Relaxed point defects in DyNbO4 (I41/a)

Each is one defect in a periodic cell, named by the atoms that it adds and removes. Nearby atoms may have rearranged, and its site needn't be the most stable one. Unless it was free, the lattice is the bulk crystal's, which may come from another functional.

Zr in place of one Nb atom (Dy24Nb23O96Zr, charge -1), relaxed in r2SCAN:
144
Lattice="7.7867 7.7867 5.4826 7.7867 -7.7867 -5.4826 -5.1911 5.1911 -10.9652" pbc="T T T"
Dy 2.58 -1.29 -15.08
O 4.253 -0.046 -14.068
O 3.535 -2.626 -13.365
O 1.652 0.032 -13.362
Dy 5.179 -1.343 -12.311
Nb 2.571 1.253 -12.249
O 3.91 0.3 -11.284
O 6.485 2.237 -11.333
O 1.291 2.323 -11.341
O 3.894 -2.38 -10.683
O 1.302 -0.222 -10.684
O 6.501 -0.365 -10.585
O 3.9 2.926 -10.578
O -1.3 2.965 -10.608
O 9.095 2.968 -10.569
O 6.473 4.836 -10.592
O -3.905 4.851 -10.605
O 1.289 4.869 -10.591
Dy 5.181 -3.914 -9.626
Zr 2.599 -1.299 -9.596
Nb 7.799 -1.286 -9.566
Dy 0.015 1.309 -9.626
Dy 5.208 1.288 -9.559
Nb -2.605 3.897 -9.601
Nb 2.598 3.907 -9.606
Nb 7.79 3.924 -9.581
Dy -0.014 6.495 -9.582
Dy 5.185 6.493 -9.592
O 6.821 -2.601 -8.609
O 8.774 0.019 -8.581
O 1.666 2.605 -8.598
O 6.868 2.609 -8.578
O -1.647 5.184 -8.591
O 3.538 5.204 -8.593
O 8.71 5.246 -8.59
O 1.638 7.781 -8.579
O 6.826 7.803 -8.596
O 3.677 -0.004 -8.504
O 6.122 -5.198 -7.855
O 4.203 -2.617 -7.899
O 0.995 0.016 -7.899
O -0.927 2.58 -7.856
O 0.951 5.202 -7.851
O 4.228 7.79 -7.856
O 6.227 0.009 -7.848
O 4.269 2.619 -7.846
O 9.479 2.648 -7.802
O 6.136 5.216 -7.848
O -0.954 7.771 -7.837
Dy 7.748 -3.881 -6.857
Nb 5.15 -1.27 -6.941
Dy 2.641 1.287 -6.874
Nb 0.017 3.881 -6.863
Nb 5.172 9.1 -6.863
Dy 7.822 1.328 -6.839
Nb 5.204 3.915 -6.836
Nb 10.421 3.934 -6.758
Dy 2.591 6.495 -6.843
Dy 7.799 6.532 -6.833
Nb -0.006 9.073 -6.846
O 6.436 -2.217 -5.897
O 1.322 2.949 -5.858
O 11.703 2.861 -5.855
O -1.279 4.816 -5.856
O 6.468 8.16 -5.862
O 3.876 10.044 -5.852
O 3.928 -0.354 -5.825
O 9.098 -0.344 -5.841
O 6.504 2.96 -5.849
O 3.888 4.855 -5.843
O 9.073 4.886 -5.803
O 1.307 8.151 -5.838
O 6.471 -4.829 -5.128
O 3.834 -2.965 -5.126
O 9.046 -2.956 -5.095
O 11.702 0.316 -5.109
O 1.343 0.368 -5.121
O 6.532 0.383 -5.09
O -1.283 2.215 -5.125
O 3.9 2.254 -5.112
O 9.096 2.257 -5.085
O 1.304 5.555 -5.096
O 6.479 5.554 -5.111
O 3.885 7.449 -5.103
Nb 5.164 -3.879 -4.134
Nb 10.351 -3.905 -4.095
Dy 2.591 -1.296 -4.115
Dy 7.763 -1.31 -4.112
Nb 0.02 1.281 -4.122
Nb 5.195 1.293 -4.115
Nb 10.389 1.264 -4.116
Dy 2.584 3.891 -4.113
Dy 7.778 3.903 -4.079
Nb 5.176 6.487 -4.103
Dy 2.604 9.111 -4.091
O 6.085 -2.556 -3.152
O 11.311 -2.602 -3.108
O 4.23 0.011 -3.105
O 9.432 -0.035 -3.116
O 0.93 2.603 -3.114
O 6.114 2.598 -3.098
O 11.316 2.572 -3.11
O 4.206 5.19 -3.108
O 6.164 7.782 -3.132
O 4.289 10.349 -3.129
O 9.308 5.192 -3.021
O 3.523 -2.571 -2.373
O 1.632 0.002 -2.377
O 6.833 -0.008 -2.368
O 12.026 -0.023 -2.37
O 3.511 2.608 -2.363
O 8.712 2.566 -2.358
O 1.619 5.197 -2.364
O 6.759 5.179 -2.372
O 3.568 7.783 -2.372
O 8.7 -2.649 -2.333
Nb 7.829 6.458 -1.461
Dy 5.177 -1.281 -1.377
Dy 10.363 -1.326 -1.368
Nb 2.572 1.301 -1.365
Nb 12.953 1.297 -1.375
Dy 5.165 3.885 -1.364
Dy 10.338 3.904 -1.392
Nb 2.595 6.493 -1.378
Dy 5.229 9.052 -1.377
Nb 7.766 1.284 -1.346
O 9.075 0.325 -0.358
O 3.883 0.365 -0.367
O 14.265 0.356 -0.375
O 6.458 2.24 -0.366
O 11.651 2.24 -0.375
O 1.267 2.252 -0.372
O 3.876 5.532 -0.371
O 6.536 7.389 -0.413
O 9.045 5.542 -0.34
O 3.867 2.944 0.383
O 9.062 2.932 0.368
O 6.444 4.797 0.398
Nb 7.776 3.89 1.381
Dy 5.197 6.469 1.362
O 6.843 7.766 2.348
O 8.724 5.194 2.381
O 6.128 5.195 3.125
Dy 7.773 6.493 4.114

Zr in place of one Nb atom (Dy24Nb23O96Zr, charge +1), relaxed in r2SCAN:
144
Lattice="7.7867 7.7867 5.4826 7.7867 -7.7867 -5.4826 -5.1911 5.1911 -10.9652" pbc="T T T"
Dy 2.579 -1.328 -15.042
O 4.168 0.051 -13.963
O 3.561 -2.67 -13.399
O 1.631 -0.129 -13.185
Nb 2.613 1.269 -12.379
Dy 5.201 -1.365 -12.348
O 6.479 2.237 -11.36
O 1.27 2.005 -11.298
O 3.68 0.179 -11.17
O 3.976 -2.462 -10.754
O 6.412 -0.372 -10.562
O -1.329 2.922 -10.597
O 3.871 2.912 -10.623
O 9.102 2.915 -10.619
O 1.252 4.704 -10.559
O -3.89 4.821 -10.6
O 6.448 4.82 -10.601
O 0.969 -0.789 -10.136
Dy 5.197 -3.979 -9.625
Nb 7.736 -1.311 -9.563
Zr 2.964 -1.239 -9.628
Dy 5.239 1.38 -9.556
Nb -2.616 3.87 -9.567
Nb 2.614 3.879 -9.558
Nb 7.796 3.881 -9.644
Dy 0.002 6.44 -9.585
Dy 5.162 6.481 -9.581
Dy -0.048 1.33 -9.499
O 6.693 -2.569 -8.55
O 8.731 -0.022 -8.593
O 6.889 2.59 -8.601
O -1.66 5.195 -8.595
O 8.689 5.183 -8.621
O 3.494 5.256 -8.616
O 6.829 7.744 -8.563
O 3.709 0.124 -8.464
O 1.634 2.626 -8.542
O 1.607 7.755 -8.547
O 3.943 -2.486 -8.019
O -1.001 2.613 -7.851
O 4.24 2.689 -7.874
O -0.979 7.773 -7.851
O 6.062 -5.161 -7.779
O 6.199 0.015 -7.815
O 9.479 2.557 -7.849
O 0.928 5.196 -7.815
O 6.074 5.192 -7.844
O 4.226 7.788 -7.825
O 0.869 0.267 -7.691
Nb 5.146 -1.287 -6.955
Nb -0.003 9.06 -6.864
Dy 7.737 -3.907 -6.811
Dy 2.632 1.319 -6.813
Dy 7.821 1.295 -6.842
Nb 0.017 3.862 -6.837
Nb 5.157 3.924 -6.779
Nb 10.422 3.85 -6.837
Dy 7.71 6.39 -6.848
Dy 2.566 6.481 -6.82
Nb 5.225 9.042 -6.818
O 6.388 -2.237 -5.878
O 6.481 2.914 -5.857
O 9.038 4.742 -5.93
O 3.881 9.988 -5.875
O 3.967 -0.358 -5.824
O 9.11 -0.37 -5.845
O 11.639 2.781 -5.816
O 1.279 2.909 -5.8
O -1.269 4.807 -5.833
O 3.764 4.792 -5.845
O 1.258 8.104 -5.825
O 6.527 8.1 -5.813
O 6.324 5.448 -5.159
O 3.867 -2.984 -5.121
O 9.052 -2.963 -5.088
O 11.69 0.259 -5.118
O 6.549 0.37 -5.071
O -1.307 2.192 -5.102
O 3.913 2.235 -5.081
O 9.05 2.222 -5.09
O 1.251 5.523 -5.061
O 3.908 7.397 -5.075
O 6.488 -4.839 -5.021
O 1.381 0.345 -5.03
Nb 10.404 1.283 -4.165
Dy 7.679 3.852 -4.17
Nb 5.151 -3.909 -4.069
Nb 10.358 -3.912 -4.087
Dy 2.605 -1.324 -4.13
Dy 7.779 -1.298 -4.11
Nb 5.186 1.227 -4.095
Nb 0.018 1.252 -4.106
Dy 2.539 3.845 -4.071
Dy 2.589 9.054 -4.106
Nb 5.147 6.431 -4.029
O 8.807 5.927 -3.622
O 6.194 -2.679 -3.054
O 11.316 -2.602 -3.122
O 4.268 -0.11 -3.122
O 9.394 0.069 -3.106
O 6.139 2.524 -3.071
O 0.877 2.577 -3.063
O 11.29 2.585 -3.105
O 4.156 5.129 -3.079
O 4.253 10.315 -3.111
O 6.188 7.708 -3.049
O 3.563 -2.661 -2.391
O 8.742 -2.568 -2.361
O 6.827 -0.038 -2.35
O 12.017 -0.027 -2.388
O 3.511 2.528 -2.351
O 8.694 2.771 -2.361
O 6.722 5.15 -2.408
O 3.574 7.71 -2.385
O 1.668 -0.031 -2.337
O 1.57 5.163 -2.345
Nb 7.786 1.335 -1.454
Nb 7.739 6.543 -1.517
Dy 5.186 -1.346 -1.356
Dy 10.362 -1.278 -1.381
Nb 12.969 1.243 -1.361
Dy 5.177 3.831 -1.355
Nb 2.594 6.433 -1.369
Nb 2.568 1.268 -1.302
Dy 10.423 3.788 -1.295
Dy 5.196 9.022 -1.346
O 9.148 5.6 -0.689
O 3.918 0.32 -0.371
O 9.061 0.403 -0.41
O 3.877 5.471 -0.361
O 14.268 0.318 -0.347
O 1.258 2.233 -0.307
O 6.501 2.171 -0.35
O 11.681 2.202 -0.333
O 6.518 7.387 -0.329
O 3.85 2.888 0.402
O 9.096 2.992 0.41
O 6.477 4.77 0.366
Nb 7.746 3.862 1.414
Dy 5.209 6.445 1.365
O 8.708 5.238 2.29
O 6.819 7.794 2.413
O 6.156 5.154 3.093
Dy 7.803 6.461 4.105
